Relaxed surfaces of PtPd2Si (Pnma)

Miller indices refer to the conventional cell with roughly a = 5.7 Å, b = 7.6 Å, c = 5.3 Å. A slab's termination, or an adsorbate's site, needn't be the most stable one. Unless it was free, the lattice is the bulk crystal's, which may come from another functional.

A (010) slab (16 Pd, 8 Pt and 8 Si atoms), relaxed in RPBE:
32
Lattice="5.4772 0 0 0 5.758 0 0 0 28.9672" pbc="T T F"
Pd 3.76 1.06 7.295
Pd 4.456 3.939 7.295
Pt 2.141 2.859 8.618
Pt 0.598 5.738 8.618
Si 5.364 2.234 8.666
Si 2.852 5.113 8.666
Pd 3.726 1.002 10.22
Pd 4.49 3.881 10.22
Pd 0.998 1.832 11.016
Pd 1.741 4.711 11.016
Si 2.654 0.55 12.543
Pt 3.247 2.843 12.547
Si 0.084 3.428 12.543
Pt 4.969 5.722 12.547
Pd 1.006 1.833 14.081
Pd 1.733 4.712 14.081
Pd 3.744 1.046 14.886
Pd 4.471 3.925 14.886
Pt 0.509 0.036 16.42
Si 5.393 2.329 16.424
Pt 2.23 2.915 16.42
Si 2.823 5.208 16.424
Pd 3.736 1.047 17.951
Pd 4.48 3.926 17.951
Pd 0.987 1.877 18.747
Pd 1.751 4.756 18.747
Pt 4.879 0.02 20.349
Si 2.626 0.645 20.301
Pt 3.337 2.899 20.349
Si 0.113 3.524 20.301
Pd 1.021 1.819 21.672
Pd 1.717 4.698 21.672

A (010) slab with H added as an adsorbate (1 H, 32 Pd, 16 Pt and 16 Si atoms), relaxed in RPBE with the first 32 atoms held:
65
Lattice="5.4772 5.758 0 -5.4772 5.758 0 0 0 28.9672" pbc="T T F"
Pd -1.021 3.939 6.045
Pd -1.717 6.818 6.045
Pd 3.76 6.818 6.045
Pd -1.021 9.697 6.045
Si -0.113 2.234 7.416
Pt 2.141 2.859 7.368
Si -2.626 5.113 7.416
Si 2.852 5.113 7.416
Pt -4.879 5.738 7.368
Pt 0.598 5.738 7.368
Si -0.113 7.992 7.416
Pt 2.141 8.617 7.368
Pd -0.987 3.881 8.97
Pd -1.751 6.76 8.97
Pd 3.726 6.76 8.97
Pd -0.987 9.639 8.97
Pd 0.998 1.832 9.766
Pd -3.736 4.711 9.766
Pd 1.741 4.711 9.766
Pd 0.998 7.59 9.766
Pt -2.23 2.843 11.297
Si 0.084 3.428 11.293
Pt -0.509 5.722 11.297
Pt 4.969 5.722 11.297
Si -2.823 6.307 11.293
Si 2.654 6.307 11.293
Pt -2.23 8.601 11.297
Si 0.084 9.186 11.293
Pd 1.006 1.833 12.831
Pd -3.744 4.712 12.831
Pd 1.733 4.712 12.831
Pd 1.006 7.591 12.831
Pd -1.009 3.922 13.634
Pd -1.736 6.806 13.635
Pd 3.746 6.799 13.64
Pd -1.006 9.687 13.636
Si -0.081 2.335 15.177
Pt 2.232 2.924 15.165
Si -2.663 5.202 15.164
Si 2.822 5.221 15.188
Pt -4.975 5.801 15.169
Pt 0.507 5.789 15.162
Si -0.081 8.088 15.16
Pt 2.244 8.658 15.171
Pd -0.997 3.922 16.704
Pd -1.741 6.801 16.684
Pd -0.997 9.693 16.704
Pd 3.75 6.796 16.751
Pd 0.986 1.878 17.504
Pd -3.734 4.763 17.486
Pd 1.75 4.759 17.498
Pd 0.977 7.638 17.476
Si -2.842 6.393 19.033
Si 0.091 9.291 18.994
Pt -2.182 2.949 19.118
Si 0.096 3.506 19.059
Pt -0.601 5.762 19.078
Si 2.543 6.457 19.054
Pt -2.162 8.652 19.083
Pt 4.781 5.781 19.214
Pd -3.836 4.726 20.436
Pd 1.713 4.699 20.409
Pd 0.949 7.609 20.419
Pd 1.055 1.826 20.454
H 0.124 0.164 20.794

A (010) slab with S added as an adsorbate (32 Pd, 16 Pt, 1 S and 16 Si atoms), relaxed in RPBE with the first 32 atoms held:
65
Lattice="5.4772 5.758 0 -5.4772 5.758 0 0 0 28.9672" pbc="T T F"
Pd -1.021 3.939 6.045
Pd -1.717 6.818 6.045
Pd 3.76 6.818 6.045
Pd -1.021 9.697 6.045
Si -0.113 2.234 7.416
Pt 2.141 2.859 7.368
Si -2.626 5.113 7.416
Si 2.852 5.113 7.416
Pt -4.879 5.738 7.368
Pt 0.598 5.738 7.368
Si -0.113 7.992 7.416
Pt 2.141 8.617 7.368
Pd -0.987 3.881 8.97
Pd -1.751 6.76 8.97
Pd 3.726 6.76 8.97
Pd -0.987 9.639 8.97
Pd 0.998 1.832 9.766
Pd -3.736 4.711 9.766
Pd 1.741 4.711 9.766
Pd 0.998 7.59 9.766
Pt -2.23 2.843 11.297
Si 0.084 3.428 11.293
Pt -0.509 5.722 11.297
Pt 4.969 5.722 11.297
Si -2.823 6.307 11.293
Si 2.654 6.307 11.293
Pt -2.23 8.601 11.297
Si 0.084 9.186 11.293
Pd 1.006 1.833 12.831
Pd -3.744 4.712 12.831
Pd 1.733 4.712 12.831
Pd 1.006 7.591 12.831
Pd -1.01 3.932 13.635
Pd -1.726 6.792 13.648
Pd 3.741 6.807 13.631
Pd -1.004 9.67 13.638
Si -0.076 2.321 15.137
Si 2.826 5.189 15.149
Pt 2.252 2.893 15.173
Si -2.654 5.218 15.193
Pt -4.975 5.776 15.164
Pt 0.516 5.808 15.175
Si -0.098 8.085 15.208
Pt 2.212 8.677 15.169
Pd -0.994 3.937 16.675
Pd 3.721 6.795 16.67
Pd -1.005 9.67 16.726
Pd -1.728 6.77 16.797
Pd 0.936 1.897 17.456
Pd -3.742 4.734 17.486
Pd 1.735 4.766 17.494
Pd 0.967 7.609 17.559
Pt -2.145 2.888 19.04
Si 0.087 3.616 18.964
Si 2.669 6.381 19.021
Si -3.036 6.492 19.001
Pt 4.906 5.735 19.061
Pt -2.188 8.725 19.116
Si 0.114 9.23 19.122
Pt -0.868 5.766 19.473
Pd 0.893 1.906 20.392
Pd -3.716 4.711 20.401
Pd 1.689 4.722 20.459
Pd 1.162 7.585 20.511
S 0.015 5.875 21.691

A (010) slab with S added as an adsorbate (32 Pd, 16 Pt, 1 S and 16 Si atoms), relaxed in RPBE with the first 32 atoms held:
65
Lattice="5.4772 5.758 0 -5.4772 5.758 0 0 0 28.9672" pbc="T T F"
Pd -1.021 3.939 6.045
Pd -1.717 6.818 6.045
Pd 3.76 6.818 6.045
Pd -1.021 9.697 6.045
Si -0.113 2.234 7.416
Pt 2.141 2.859 7.368
Si -2.626 5.113 7.416
Si 2.852 5.113 7.416
Pt -4.879 5.738 7.368
Pt 0.598 5.738 7.368
Si -0.113 7.992 7.416
Pt 2.141 8.617 7.368
Pd -0.987 3.881 8.97
Pd -1.751 6.76 8.97
Pd 3.726 6.76 8.97
Pd -0.987 9.639 8.97
Pd 0.998 1.832 9.766
Pd -3.736 4.711 9.766
Pd 1.741 4.711 9.766
Pd 0.998 7.59 9.766
Pt -2.23 2.843 11.297
Si 0.084 3.428 11.293
Pt -0.509 5.722 11.297
Pt 4.969 5.722 11.297
Si -2.823 6.307 11.293
Si 2.654 6.307 11.293
Pt -2.23 8.601 11.297
Si 0.084 9.186 11.293
Pd 1.006 1.833 12.831
Pd -3.744 4.712 12.831
Pd 1.733 4.712 12.831
Pd 1.006 7.591 12.831
Pd -1.013 3.926 13.641
Pd -1.732 6.791 13.642
Pd 3.745 6.81 13.638
Pd -1.005 9.679 13.629
Si -0.068 2.318 15.144
Pt 2.25 2.91 15.158
Si -2.655 5.199 15.192
Si 2.839 5.215 15.164
Pt -4.973 5.77 15.169
Pt 0.514 5.787 15.173
Si -0.087 8.073 15.163
Pt 2.224 8.668 15.193
Pd -0.963 3.903 16.716
Pd -1.721 6.776 16.734
Pd 3.736 6.84 16.732
Pd -0.984 9.663 16.691
Pd 1.005 1.818 17.433
Pd -3.706 4.697 17.529
Pd 1.798 4.771 17.467
Pd 0.974 7.572 17.532
Si 0.269 3.561 18.919
Si -2.919 6.412 19.025
Si 2.62 6.423 19.047
Si 0.086 9.218 19.046
Pt 4.856 5.711 19.059
Pt -2.175 8.645 19.085
Pt -1.976 2.868 19.265
Pt -0.637 5.797 19.28
Pd 0.94 1.826 20.367
Pd 1.767 4.712 20.426
Pd -3.874 4.749 20.466
Pd 1.087 7.606 20.466
S -1.591 4.447 21.079

A (010) slab (32 Pd, 16 Pt and 16 Si atoms), relaxed in RPBE with the first 32 atoms held:
64
Lattice="5.4772 5.758 0 -5.4772 5.758 0 0 0 28.9672" pbc="T T F"
Pd -1.021 3.939 6.045
Pd -1.717 6.818 6.045
Pd 3.76 6.818 6.045
Pd -1.021 9.697 6.045
Si -0.113 2.234 7.416
Pt 2.141 2.859 7.368
Si -2.626 5.113 7.416
Si 2.852 5.113 7.416
Pt -4.879 5.738 7.368
Pt 0.598 5.738 7.368
Si -0.113 7.992 7.416
Pt 2.141 8.617 7.368
Pd -0.987 3.881 8.97
Pd -1.751 6.76 8.97
Pd 3.726 6.76 8.97
Pd -0.987 9.639 8.97
Pd 0.998 1.832 9.766
Pd -3.736 4.711 9.766
Pd 1.741 4.711 9.766
Pd 0.998 7.59 9.766
Pt -2.23 2.843 11.297
Si 0.084 3.428 11.293
Pt -0.509 5.722 11.297
Pt 4.969 5.722 11.297
Si -2.823 6.307 11.293
Si 2.654 6.307 11.293
Pt -2.23 8.601 11.297
Si 0.084 9.186 11.293
Pd 1.006 1.833 12.831
Pd -3.744 4.712 12.831
Pd 1.733 4.712 12.831
Pd 1.006 7.591 12.831
Pd -1.005 3.931 13.631
Pd -1.733 6.81 13.631
Pd 3.743 6.809 13.632
Pd -1.007 9.689 13.632
Si -0.088 2.336 15.171
Pt 2.228 2.917 15.165
Si -2.66 5.217 15.169
Si 2.819 5.212 15.169
Pt -4.975 5.8 15.165
Pt 0.505 5.796 15.166
Si -0.083 8.091 15.166
Pt 2.231 8.679 15.163
Pd -1.002 3.932 16.7
Pd -1.744 6.809 16.697
Pd 3.729 6.81 16.696
Pd -1.004 9.687 16.692
Pd 0.982 1.877 17.492
Pd -3.733 4.76 17.488
Pd 1.747 4.757 17.49
Pd 0.981 7.641 17.487
Si 0.106 3.517 19.049
Si -2.851 6.395 19.047
Si 2.613 6.409 19.041
Si 0.103 9.29 19.036
Pt -2.153 2.905 19.094
Pt -0.6 5.772 19.09
Pt 4.866 5.783 19.094
Pt -2.149 8.653 19.089
Pd 1.02 1.809 20.416
Pd -3.779 4.701 20.418
Pd 1.715 4.694 20.413
Pd 1.005 7.581 20.41
